Relaxed surfaces of Y3Al5O12 (Ia-3d)

Miller indices refer to the conventional cell with roughly a = 12.0 Å. A slab's termination, or an adsorbate's site, needn't be the most stable one. Unless it was free, the lattice is the bulk crystal's, which may come from another functional.

A (210) slab (80 Al, 192 O and 48 Y atoms), relaxed in r2SCAN:
320
Lattice="12.0105 0 0 0 26.8562 0 0 0 26.1602" pbc="T T F"
O 4.444 23.475 7.681
O 7.579 24.88 7.829
O 6.421 12.972 7.868
O 8.337 18.721 8.044
O 3.277 1.524 8.108
O 9.642 5.269 8.079
O 2.804 14.857 8.073
Al 5.917 24.258 8.072
O 2.051 24.971 8.208
O 11.644 26.153 8.154
O 2.353 4.653 8.342
O 3.11 12.137 8.305
O 8.912 14.623 8.335
O 3.649 18.004 8.348
O 9.203 1.156 8.368
Y 11.854 5.163 8.462
O 7.249 6.667 8.457
Y 6.114 18.538 8.467
Al 11.894 18.761 8.536
O 10.768 20.064 8.459
Al 6.101 5.411 8.585
O 1.236 7.078 8.719
O 11.32 3.147 8.776
Y 4.658 13.684 8.772
O 6.72 16.566 8.758
O 4.682 20.457 8.754
Al 3.131 23.676 8.788
Al 0.475 24.788 8.831
O 5.366 25.776 8.829
Y 1.478 0.461 8.915
Al 2.996 3.135 8.935
Al 1.762 13.493 8.933
Al 7.62 13.568 8.923
Al 3.05 16.412 8.902
O 11.374 17.221 8.887
O 1.352 19.604 8.949
Al 4.407 0.391 9.003
Y 9.061 3.315 9.006
O 6.653 3.875 8.957
O 4.605 6.22 8.973
O 0.382 12.241 9.043
Y 8.952 16.735 8.961
Y 7.435 0.047 9.102
Al 10.429 0.162 9.096
Al 2.772 6.228 9.057
O 11.129 9.422 9.11
Al 3.18 19.54 9.085
Y 8.901 23.703 9.096
O 5.756 1.416 9.197
Al 8.965 6.494 9.241
Y 9 10.183 9.156
O 0.486 14.783 9.215
Al 9.004 19.924 9.203
O 6.595 22.978 9.217
Y 10.698 13.678 9.254
O 3.995 9.121 9.424
Al 3.522 10.835 9.359
O 2.08 22.333 9.387
O 11.332 23.606 9.435
O 6.835 10.105 9.479
Al 11.991 7.991 9.652
Y 6.005 8.141 9.707
O 8.762 12.327 9.732
O 7.203 20.221 9.741
Y 0.03 21.41 9.731
Al 5.881 21.371 9.673
O 10.796 6.679 9.812
O 1.679 2.431 9.915
O 4.375 15.763 9.894
O 9.394 25.78 9.9
O 9.474 21.625 10.032
O 8.552 8.106 10.107
O 11.606 0.891 10.224
O 6.515 14.223 10.228
O 3.224 0.043 10.31
O 4.183 3.432 10.254
Al 0.111 16.145 10.33
O 1.88 16.868 10.257
Al 6.02 2.761 10.365
Al 6.109 16.09 10.43
Al 11.917 2.758 10.479
O 2.692 13.52 10.51
O 10.33 15.523 10.536
O 9.39 18.803 10.538
O 3.691 24.109 10.499
O 7.756 2.086 10.579
O 8.589 5.324 10.567
O 2.306 10.722 10.64
O 4.697 11.755 10.587
O 0.951 25.317 10.633
O 0.33 4.607 10.718
Y 0.072 10.843 10.692
O 5.662 18.03 10.696
O 2.693 6.364 10.867
Al 6.089 10.726 10.934
O 3.265 19.753 10.896
O 10.175 3.126 11.126
O 7.873 16.542 11.074
O 0.646 8.508 11.229
Y 5.981 24.05 11.176
Al 11.841 24.054 11.166
O 9.547 10.334 11.254
O 10.845 12.696 11.347
O 5.31 21.892 11.287
O 8.396 23.744 11.26
O 7.155 26.084 11.288
Y 3.007 8.842 11.603
Y 2.963 22.162 11.564
Al 3.049 25.503 11.586
Y 2.96 2.067 11.736
O 6.304 6.712 11.688
Al 9.055 8.697 11.723
O 5.49 9.21 11.688
Al 2.951 12.166 11.718
Al 9.072 12.158 11.678
Y 3.065 15.418 11.698
O 11.736 17.476 11.749
O 11.696 20.141 11.662
Al 8.951 22.082 11.697
O 0.515 22.571 11.692
Al 8.934 25.557 11.735
Al 8.941 2.107 11.837
O 6.291 4.034 11.814
Al 1.477 5.4 11.761
Y 10.473 5.388 11.808
Al 9.106 15.508 11.772
Y 7.496 18.746 11.848
Al 4.509 18.768 11.791
Al 10.552 18.764 11.826
O 5.298 1.592 11.865
Y 4.465 5.367 11.851
Al 7.449 5.364 11.877
O 0.688 15.04 11.914
Y 1.533 18.703 11.945
O 7.21 11.557 12.014
O 10.718 24.926 12.149
O 9.514 0.459 12.214
O 0.575 2.249 12.245
O 8.526 13.89 12.186
O 5.452 15.68 12.199
Al 5.951 0.02 12.328
Y 6.067 13.51 12.343
Y 11.964 0.05 12.363
O 1.23 12.142 12.448
Al 0.065 13.447 12.373
O 4.762 25.568 12.375
O 10.212 7.628 12.515
O 7.778 21.072 12.526
O 2.578 4.296 12.586
O 3.386 17.712 12.631
O 2.321 0.037 12.721
O 3.747 13.451 12.834
O 0.379 6.225 12.86
O 5.592 19.626 12.861
O 2.528 24.18 12.879
Al 11.994 8.143 13.02
O 7.825 8.721 13.016
O 3.449 10.74 12.958
O 10.185 22.156 12.989
Al 6.001 8.106 13.065
O 1.82 20.821 13.145
Al 5.988 21.399 13.141
Al 12.006 21.436 13.095
O 4.18 7.386 13.171
O 9.455 18.801 13.203
O 8.533 5.361 13.281
O 11.598 9.916 13.3
O 9.752 16.091 13.326
O 6.384 23.317 13.3
O 8.326 2.648 13.439
O 9.392 11.83 13.529
O 1.773 8.47 13.634
O 4.206 21.914 13.645
O 8.583 25.246 13.574
O 7.235 17.4 13.712
Y 5.959 2.635 13.798
Al 11.956 2.665 13.832
O 10.767 3.974 13.786
Y 0.062 16.032 13.817
Al 6.071 16.095 13.787
O 6.58 0.437 13.915
O 3.508 2.227 13.946
O 4.713 4.616 14.011
O 11.457 13.862 13.961
O 2.521 15.652 13.974
O 1.204 17.985 14.146
Y 7.538 10.839 14.215
O 6.693 14.502 14.246
Al 2.936 0.579 14.324
O 11.303 1.094 14.295
Y 1.491 10.796 14.312
Al 4.547 10.778 14.334
Al 1.444 24.178 14.283
Y 10.47 24.175 14.309
O 0.286 25.507 14.346
Y 8.966 0.619 14.424
Al 2.929 3.984 14.426
Al 10.515 10.774 14.369
O 5.731 12.066 14.411
Al 3.101 14.034 14.388
Al 8.956 17.376 14.442
Al 3.049 20.845 14.437
Al 7.482 24.142 14.399
Y 4.467 24.154 14.352
O 6.521 6.971 14.468
Al 2.946 7.46 14.463
O 5.69 9.4 14.498
Y 9.07 14.123 14.463
Al 3.067 17.384 14.482
O 11.495 20.332 14.472
O 0.299 22.83 14.472
Al 9.055 4.039 14.575
Y 8.969 7.38 14.596
Y 9.012 20.7 14.557
O 4.84 16.846 14.814
O 1.15 3.458 14.872
O 2.391 5.798 14.901
O 11.315 7.649 14.874
O 3.541 19.207 14.906
O 6.652 21.034 14.931
Al 5.836 5.487 14.994
Y 11.987 5.492 14.984
O 4.17 26.416 15.035
O 1.868 13 15.086
Al 0.084 18.816 15.226
O 9.271 9.789 15.265
O 8.698 23.178 15.293
O 6.335 24.935 15.443
O 6.956 4.225 15.528
O 11.667 11.512 15.464
Y 6.077 18.699 15.468
O 8.311 18.819 15.52
O 1.751 0.599 15.581
O 3.385 10.739 15.623
O 4.325 14.018 15.624
O 10.703 17.786 15.573
O 2.584 24.218 15.594
O 9.696 5.433 15.661
Al 0.104 13.451 15.73
O 8.697 16.022 15.65
Al 5.912 26.784 15.681
Al 6.116 13.397 15.83
Al 0.015 26.781 15.795
O 5.601 1.794 15.936
O 9.229 2.643 15.85
O 7.885 12.674 15.903
O 0.51 15.319 15.932
O 10.188 26.11 15.906
O 3.468 7.917 16.128
O 2.547 21.436 16.054
O 7.685 0.254 16.245
O 3.389 3.762 16.26
O 10.381 13.779 16.266
O 4.791 22.863 16.348
Y 6.036 8.132 16.429
O 1.198 9.32 16.419
O 2.756 17.215 16.428
Al 11.886 8.171 16.487
Y 0 21.401 16.453
Al 5.986 21.551 16.508
O 5.327 5.936 16.725
O 0.83 19.437 16.681
O 10 20.421 16.736
O 8.085 7.209 16.773
Al 9.527 18.707 16.801
O 0.59 6.564 16.943
O 6.491 14.759 16.945
Y 4.692 15.864 16.906
Al 2.96 23.048 16.919
O 11.761 1.269 16.963
Al 2.998 9.618 16.957
Y 2.994 19.359 17.004
Al 4.424 2.524 17.064
Y 1.43 2.639 17.058
Y 2.896 5.839 17.064
Al 9.185 10.002 17.075
O 6.387 17.301 17.117
O 5.124 20.12 17.051
Al 8.777 23.313 17.103
Y 7.484 2.224 17.246
Al 10.413 2.294 17.157
O 7.357 9.938 17.211
Y 2.947 12.807 17.199
Al 1.615 15.973 17.237
Al 7.767 16.049 17.227
O 10.611 23.322 17.187
O 0.647 25.667 17.203
Y 3.055 26.227 17.154
Al 9.002 26.407 17.225
O 11.371 3.766 17.331
Al 6.48 4.753 17.329
O 5.369 12.32 17.274
Al 9.055 13.13 17.259
Al 9.136 5.866 17.372
O 10.687 9.085 17.406
O 0.715 12.976 17.402
Y 10.663 15.858 17.388
O 7.241 22.464 17.441
O 5.315 26.395 17.384
Al 5.889 10.78 17.624
Al 0.096 24.131 17.575
O 4.762 9.478 17.701
Y 0.109 11.003 17.694
O 1.244 22.875 17.703
Y 5.849 24.379 17.698
O 3.198 1.53 17.793
O 9.654 11.537 17.813
O 2.906 14.918 17.825
O 8.358 24.889 17.818
O 9.116 17.405 17.855
O 5.639 3.389 18.006
O 8.057 4.571 17.953
O 9.283 1.162 18.052
Al 11.923 5.284 18.088
O 2.332 10.821 18.117
O 8.809 14.684 18.088
O 3.636 24.273 18.082
O 1.574 4.662 18.331
O 0.416 16.57 18.293
O 10.449 6.067 18.479

A (211) slab (60 Al, 144 O and 36 Y atoms), relaxed in r2SCAN with the first 118 atoms held:
240
Lattice="10.4014 0 0 0 16.9854 0 0 0 30.5703" pbc="T T F"
Al 1.734 0 11.94
Al 6.934 0 11.94
Al 9.535 2.123 11.94
Al 4.334 6.37 11.94
Al 1.734 8.493 11.94
Al 6.934 8.493 11.94
Al 9.535 10.616 11.94
Al 4.334 14.862 11.94
O 0.837 1.693 12.123
O 6.038 6.8 12.123
O 5.339 9.497 12.327
O 0.139 15.981 12.327
Al 6.067 3.185 12.553
Al 0.867 5.308 12.553
O 0.139 9.33 12.617
Y 6.067 11.677 12.553
Y 0.867 13.801 12.553
O 5.339 16.148 12.617
O 6.464 1.525 13.014
O 4.363 3.242 13.017
O 9.564 5.251 13.017
O 1.263 6.967 13.014
O 2.298 12.051 13.028
O 7.498 13.427 13.028
O 9.837 11.902 13.114
O 4.637 13.576 13.114
O 1.872 4.079 13.329
O 7.073 4.414 13.329
O 2.63 9.181 13.498
O 7.83 16.297 13.498
O 9.138 2.554 13.608
O 3.938 5.939 13.608
O 2.204 0.167 13.798
Y 4.334 1.062 13.779
Y 9.535 7.431 13.779
O 7.405 8.325 13.798
Al 4.334 9.554 13.779
Al 9.535 15.924 13.779
O 4.637 11.214 14.306
O 9.837 14.264 14.306
Y 0.867 2.123 14.392
Al 3.467 4.246 14.392
Al 8.668 4.246 14.392
Y 6.067 6.37 14.392
Y 0.867 10.616 14.392
Al 3.467 12.739 14.392
Al 8.668 12.739 14.392
Y 6.067 14.862 14.392
O 7.498 11.214 14.478
O 2.298 14.264 14.478
O 9.931 0.167 14.986
Y 7.801 1.062 15.005
Y 2.6 7.431 15.005
O 4.73 8.325 14.986
Al 7.801 9.554 15.005
Al 2.6 15.924 15.005
O 2.996 2.554 15.176
O 8.197 5.939 15.176
O 9.505 9.181 15.286
O 4.305 16.297 15.286
O 10.263 4.079 15.455
O 5.062 4.414 15.455
O 2.298 11.902 15.67
O 7.498 13.576 15.67
O 5.671 1.525 15.77
O 7.772 3.242 15.767
O 2.571 5.251 15.767
O 0.471 6.967 15.77
O 9.837 12.051 15.756
O 4.637 13.427 15.756
Al 6.067 3.185 16.231
Al 0.867 5.308 16.231
O 1.595 9.33 16.167
Y 6.067 11.677 16.231
Y 0.867 13.801 16.231
O 6.796 16.148 16.167
O 6.796 9.497 16.457
O 1.595 15.981 16.457
O 0.896 1.693 16.661
O 6.097 6.8 16.661
Al 0 0 16.844
Al 5.201 0 16.844
Al 2.6 2.123 16.844
Al 7.801 6.37 16.844
Al 0 8.493 16.844
Al 5.201 8.493 16.844
Al 2.6 10.616 16.844
Al 7.801 14.862 16.844
O 4.305 10.186 17.026
O 9.505 15.293 17.026
O 8.806 1.004 17.23
O 3.606 7.488 17.23
O 3.606 0.837 17.52
Y 9.535 3.185 17.457
Y 4.334 5.308 17.457
O 8.806 7.656 17.52
Al 9.535 11.677 17.457
Al 4.334 13.801 17.457
O 5.765 3.558 17.931
O 0.564 4.935 17.931
O 9.931 10.018 17.918
O 7.83 11.735 17.92
O 2.63 13.743 17.92
O 4.73 15.46 17.918
O 2.903 3.409 18.017
O 8.104 5.083 18.017
O 5.339 12.572 18.232
O 0.139 12.906 18.232
O 6.097 0.688 18.401
O 0.896 7.804 18.401
O 2.204 11.046 18.511
O 7.405 14.432 18.511
Al 7.801 1.062 18.682
Al 2.6 7.431 18.682
O 5.671 8.66 18.702
Y 7.801 9.554 18.682
Y 2.6 15.924 18.682
O 0.471 16.818 18.702
Al 2.66 11.739 8.018
Al 7.86 13.739 8.018
O 0.965 11.842 8.131
O 6.166 13.636 8.131
O 2.91 10.061 8.246
O 8.11 15.417 8.246
O 8.847 12.43 8.378
O 3.646 13.048 8.378
O 9.439 1.091 8.656
O 4.238 7.401 8.656
O 5.72 10.947 8.844
O 0.519 14.531 8.844
O 9.197 8.828 8.892
O 3.996 16.65 8.892
Al 0.641 1.4 9.126
Al 5.842 7.092 9.126
Y 0.792 9.844 9.085
Y 5.992 15.634 9.085
O 1.135 3.033 9.242
O 6.336 5.46 9.242
Y 7.779 10.627 9.4
Al 5.235 12.643 9.426
Al 0.034 12.835 9.426
Y 2.578 14.851 9.4
O 4.232 2.736 9.545
O 9.433 5.757 9.545
Y 7.722 1.989 9.561
Y 2.521 6.504 9.561
Al 5.219 4.175 9.787
Al 0.019 4.318 9.787
Y 4.373 9.603 9.912
Y 9.574 15.875 9.912
O 1.237 0.051 10.003
Al 4.321 0.999 9.967
Al 9.522 7.493 9.967
O 6.437 8.442 10.003
O 6.079 0.686 10.256
O 0.879 7.806 10.256
O 9.947 11.144 10.318
O 4.747 14.334 10.318
O 6.848 12.595 10.55
O 1.647 12.883 10.55
O 9.205 3.388 10.713
O 4.004 5.105 10.713
O 4.298 11.704 10.842
O 9.498 13.774 10.842
O 6.457 3.509 10.873
O 1.256 4.983 10.873
O 2.199 9.999 10.903
O 7.399 15.479 10.903
O 8.484 0.894 11.264
Y 2.667 3.156 11.348
Y 7.867 5.337 11.348
O 3.284 7.599 11.264
Al 2.627 11.665 11.364
Al 7.828 13.813 11.364
O 3.342 1.041 11.468
O 8.543 7.451 11.468
O 7.836 10.133 11.658
O 2.635 15.345 11.658
O 8.078 2.699 19.214
O 2.877 5.793 19.214
Al 6.951 12.7 19.332
Al 1.751 12.778 19.332
Y 4.237 2.187 19.392
O 0.512 2.761 19.407
Al 1.741 4.222 19.35
Al 6.942 4.271 19.35
O 5.712 5.731 19.407
Y 9.438 6.306 19.392
Y 4.395 10.661 19.404
Y 9.596 14.817 19.404
O 3.06 8.678 19.778
O 8.26 16.8 19.778
Al 0.812 1.065 19.943
Al 6.013 7.428 19.943
Y 0.98 9.7 19.93
Y 6.181 15.778 19.93
O 2.56 0.732 20.132
O 7.761 7.761 20.132
O 6.536 10.98 20.102
O 1.336 14.498 20.102
O 3.323 12.52 20.335
O 8.523 12.958 20.335
O 2.983 3.614 20.565
O 8.184 4.879 20.565
O 9.223 10.055 20.637
O 0.809 11.8 20.615
O 6.01 13.678 20.615
O 4.022 15.424 20.637
O 5.813 3.356 20.718
O 0.612 5.137 20.718
Y 9.356 3.158 21.084
Y 4.155 5.335 21.084
Al 9.541 11.772 21.198
Al 4.34 13.706 21.198
O 10.122 1.075 21.289
O 4.921 7.418 21.289
O 4.834 0.918 21.459
O 10.034 7.575 21.459
Al 8.565 8.642 21.508
Al 3.364 16.836 21.508
Al 3.477 8.565 21.566
O 4.539 10.064 21.649
O 9.739 15.414 21.649
Al 8.678 16.913 21.566
Al 6.202 1.933 21.65
Al 1.001 6.56 21.65
O 1.996 9.56 21.934
Al 6.251 10.531 21.937
Al 1.05 14.947 21.937
O 7.197 15.918 21.934
O 7.817 1.673 22.061
O 2.617 6.82 22.061
O 7.275 9.205 22.435
Y 2.448 11.793 22.42
Y 7.649 13.685 22.42
O 2.075 16.273 22.435
O 6.484 11.99 22.823
O 9.238 12.267 22.805
O 4.037 13.211 22.805
O 1.283 13.488 22.823

A (411) slab (80 Al, 192 O and 48 Y atoms), relaxed in r2SCAN with the first 134 atoms held:
320
Lattice="16.9854 0 0 -8.4927 18.0157 0 0 0 28.4199" pbc="T T F"
Al 3.185 7.006 11.923
Y 11.677 7.006 11.923
O 3.242 8.772 11.906
O 9.181 10.571 11.896
Al -7.431 16.014 11.923
Y 1.062 16.014 11.923
O 10.018 0.256 12.08
O -3.409 8.536 12.073
O 0.167 11.062 12.07
O 5.939 15.679 12.196
Al 2.123 3.503 12.277
Al 10.616 3.503 12.277
Y 2.123 12.511 12.277
Y 10.616 12.511 12.277
O 5.939 9.342 12.359
O 1.525 6.75 12.475
O 0.167 13.959 12.484
O -3.409 16.486 12.481
Y 3.185 0 12.631
Al 11.677 0 12.631
Y 1.062 9.008 12.631
Al 9.554 9.008 12.631
O 3.242 16.25 12.649
O -2.721 11.157 12.749
O 9.181 14.451 12.658
O 13.427 5.759 12.77
O -0.837 17.298 12.768
O 1.693 1.913 12.917
O -1.004 2.641 12.923
O 4.414 6.25 12.943
Al 0 1.001 12.985
Al 8.493 1.001 12.985
Al -4.246 10.009 12.985
Al 4.246 10.009 12.985
O 4.079 13.768 13.026
O -7.488 17.377 13.047
O 15.293 0.089 13.053
O 9.33 2.72 13.202
O 11.214 8.86 13.221
O -4.935 14.259 13.2
Al 5.308 2.002 13.339
Y 13.801 2.002 13.339
O 5.251 3.768 13.321
O -0.688 5.567 13.312
Al -1.062 11.01 13.339
Y 7.431 11.01 13.339
O 11.902 3.531 13.489
O 8.325 6.058 13.485
O 6.967 13.267 13.495
O 2.554 10.675 13.611
Y -2.123 7.507 13.693
Y 6.37 7.507 13.693
Al -2.123 16.514 13.693
Al 6.37 16.514 13.693
O 2.554 4.338 13.774
O 6.967 1.746 13.89
O 8.325 8.955 13.9
O -5.083 11.482 13.897
Al -1.062 4.003 14.046
Y 7.431 4.003 14.046
Y -3.185 13.011 14.046
Al 5.308 13.011 14.046
O -0.688 9.446 14.073
O 5.251 11.245 14.064
O 12.051 0.754 14.185
O 11.214 6.153 14.165
O 9.33 12.293 14.183
O -1.693 14.924 14.332
O 1.004 15.652 14.338
O 4.079 1.245 14.359
Al 4.246 5.004 14.4
Al 12.739 5.004 14.4
O 4.414 8.763 14.442
Al 0 14.012 14.4
Al 8.493 14.012 14.4
O -1.004 12.372 14.462
O 1.693 13.1 14.469
O 14.264 3.856 14.636
O -3.558 9.255 14.616
O 7.656 15.731 14.617
O 9.181 0.562 14.727
O -5.251 16.779 14.737
Y 1.062 6.005 14.754
Al 9.554 6.005 14.754
Al -5.308 15.013 14.754
Y 3.185 15.013 14.754
O 0.167 1.054 14.901
O 1.525 8.263 14.91
O 5.083 16.542 14.904
O 5.939 5.671 15.027
Y 2.123 2.502 15.108
Y 10.616 2.502 15.108
Al 2.123 11.51 15.108
Al 10.616 11.51 15.108
O -2.554 17.349 15.189
O 0.167 3.951 15.315
O 13.576 6.478 15.312
O 10.018 14.757 15.306
O 9.181 4.442 15.489
O 3.242 6.241 15.479
Al 3.185 8.007 15.462
Y 11.677 8.007 15.462
Y -7.431 17.015 15.462
Al 1.062 17.015 15.462
O 14.264 1.149 15.58
O -0.837 7.289 15.599
O 4.935 13.765 15.601
O 10.186 9.92 15.747
Al 4.246 0 15.816
Al 12.739 0 15.816
Al 0 9.008 15.816
Al 8.493 9.008 15.816
O 7.488 10.648 15.754
O -4.079 14.257 15.774
O 4.079 3.759 15.857
O 9.497 7.368 15.878
O 6.8 8.096 15.884
O 12.051 4.25 16.031
O 0.837 10.727 16.033
O 7.804 13.574 16.143
O 2.721 16.867 16.052
Y 7.431 1.001 16.17
Al 15.924 1.001 16.17
Al -3.185 10.009 16.17
Y 5.308 10.009 16.17
O -3.242 11.775 16.152
O 6.967 3.258 16.326
O 3.409 11.538 16.32
O -0.167 14.065 16.316
O 2.554 0.666 16.442
Al -2.123 6.506 16.524
Al 6.37 6.506 16.524
Y -2.123 15.514 16.524
Y 6.37 15.514 16.524
O 7.481 7.809 7.982
O 2.888 7.723 8.111
Y 6.387 9.727 8.098
O -5.967 14.531 8.295
O 5.518 5.843 8.807
O -6.977 17.717 8.771
O 0.419 2.683 8.942
Al 4.284 7.074 8.92
O 5.087 11.165 8.903
O -4.895 11.688 8.934
Al 7.112 6.459 9.041
Y -5.298 16.437 8.97
O 11.901 0.931 9.092
O 9.717 10.352 9.152
O 4.896 0.217 9.288
O 8.815 3.07 9.26
Y 9.403 8.228 9.337
Al -5.945 13.171 9.288
Al 1.69 7.389 9.387
Al 3.367 17.221 9.415
Y 1.871 4.111 9.469
Y 10.481 4.506 9.536
O 8.743 5.971 9.526
O 5.123 8.544 9.471
Al 1.158 1.146 9.566
O 14.548 1.353 9.706
O 0.694 6.05 9.662
Al 11.437 10.269 9.739
O 1.706 17.009 9.683
O 2.747 1.957 9.841
O 11.472 8.495 9.772
Y 3.049 10.093 9.824
O 5.739 3.021 9.916
O 7.511 9.59 9.929
Y 9.751 1.083 9.997
O 1.548 11.52 9.973
O -3.536 15.595 10.036
O 4.64 16.325 10.049
Al 4.491 1.711 10.064
O -1.618 10.138 10.098
O -1.11 12.695 10.114
O 12.341 5.567 10.233
O 1.28 8.837 10.189
O 9.487 12.703 10.21
Al 12.934 1.823 10.286
O 3.337 6.491 10.269
Al -0.15 11.249 10.303
Al 8.579 11.16 10.311
Al 7.444 2.95 10.38
Al 5.311 12.058 10.44
Y -1.095 2.913 10.545
Y -3.241 12.108 10.514
O 5.265 13.757 10.543
O -0.701 15.641 10.566
O 11.129 2.767 10.741
O -1.612 5.19 10.73
Y -2.215 17.179 10.679
Al 6.294 8.672 10.812
O -5.027 13.492 10.799
O 8.236 16.034 10.751
Y 6.569 17.49 10.767
O 0.029 0.974 11.029
O 6.833 6.975 10.974
Al -2.024 8.766 11.009
O 7.027 11.841 10.987
O 3.338 3.971 11.135
O 2.518 14.356 11.133
O 7.84 1.423 11.163
O 13.664 3.216 11.234
Y 5.209 4.824 11.184
Al 13.721 4.972 11.18
Al -1.069 14.086 11.202
Y 7.317 14.16 11.314
O -5.788 16.188 11.312
O 0.759 4.168 11.381
O -4.947 10.727 11.369
O 7.449 4.408 11.502
Al -0.086 5.883 11.47
O 9.392 7.643 11.528
O 4.123 11.195 11.466
Al 4.193 14.984 11.479
O 10.102 5.081 11.646
Al 8.496 5.948 11.586
Al -4.22 14.997 11.585
O 12.898 0.714 11.664
O -0.857 7.723 11.719
O 4.799 1.307 11.798
O -2.696 13.804 11.907
O 10.982 12.345 16.603
O -0.203 16.848 16.625
O -1.537 9.708 16.692
Y -1.088 12.03 16.734
O 5.259 1.24 16.804
O 11.88 1.482 16.751
Y 13.799 3.004 16.793
Al 7.556 12.011 16.813
Al 5.298 2.988 16.902
O 7.802 17.431 16.862
O 3.474 8.877 16.985
O 2.647 14.161 17.007
O 9.36 2.38 17.13
Al 8.565 4.108 17.141
O -1.663 4.926 17.143
O 1.034 5.677 17.191
O 12.571 9.338 17.165
O -4.039 16.785 17.242
O -1.003 2.366 17.26
O 1.746 3.104 17.334
Al 0.072 4.006 17.252
O 7.682 5.704 17.336
Al -4.334 13.047 17.292
Al 4.118 13.085 17.251
O 4.965 17.25 17.42
O 11.769 6.751 17.535
Y 9.661 14.122 17.513
Y 3.282 4.977 17.63
Al 11.622 4.995 17.607
O 4.981 6.594 17.568
O 0.669 8.616 17.63
Al 1.015 14.065 17.63
O 8.447 9.244 17.723
O 6.108 11.799 17.807
O -2.574 13.627 17.938
O -6.951 16.295 17.947
Al 2.218 1.499 18.023
Y 10.478 10.43 18.016
Y 2.073 10.583 17.981
O 4.999 14.448 18.044
Al 10.631 1.54 18.149
O 9.964 4.832 18.114
O -2.672 7.262 18.065
O -5.277 14.314 18.199
O 8.685 12.167 18.276
Y 3.118 16.135 18.276
O 7.435 0.468 18.426
O 4.77 3.634 18.423
Al 1.058 6.995 18.371
Y 9.304 6.996 18.392
Al 4.15 7.895 18.359
O 0.555 12.448 18.356
Al -5.181 16.058 18.418
Al 0.026 17.041 18.429
Al 12.561 8.084 18.483
Al 8.509 17.16 18.543
O 1.682 17.879 18.531
O 12.969 4.296 18.556
O 5.469 9.114 18.648
O 7.568 15.358 18.563
O -4.682 11.742 18.733
O 3.56 12.095 18.732
O 1.001 15.424 18.696
O 0.851 0.762 18.822
O -1.562 15.996 18.841
Y 5.314 0.157 18.932
O 13.889 1.519 18.931
O 2.741 6.962 18.892
Y -1.258 8.803 18.864
O -1.787 11.113 19.016
Al 5.569 17.758 19.024
O 3.597 1.491 19.081
O -0.18 4.012 19.093
O 10.936 8.629 19.058
Al 7.267 9.058 19.118
Al -3.457 10.763 19.306
Al 7.276 12.148 19.334
Y -1.848 5.251 19.393
Al -1.905 14.413 19.362
Al 6.013 14.884 19.43
O 11.354 2.304 19.54
Y -0.918 2.013 19.556
O -0.265 7.003 19.557
O 7.21 17.787 19.597
Al 12.964 2.873 19.698
O -3.401 9.099 19.692
O 7.858 7.625 19.777
Al -0.426 11.964 19.786
O 4.939 16.292 19.849
O -4.429 16.639 19.846
O 3.059 9.633 19.929
Y 4.847 10.95 19.866
O 7.096 10.588 20.062
O 0.446 10.464 20.221
O 6.348 13.309 20.197
O 14.421 3.477 20.541
O -1.149 13.363 20.474
Al 1.682 9.489 20.965
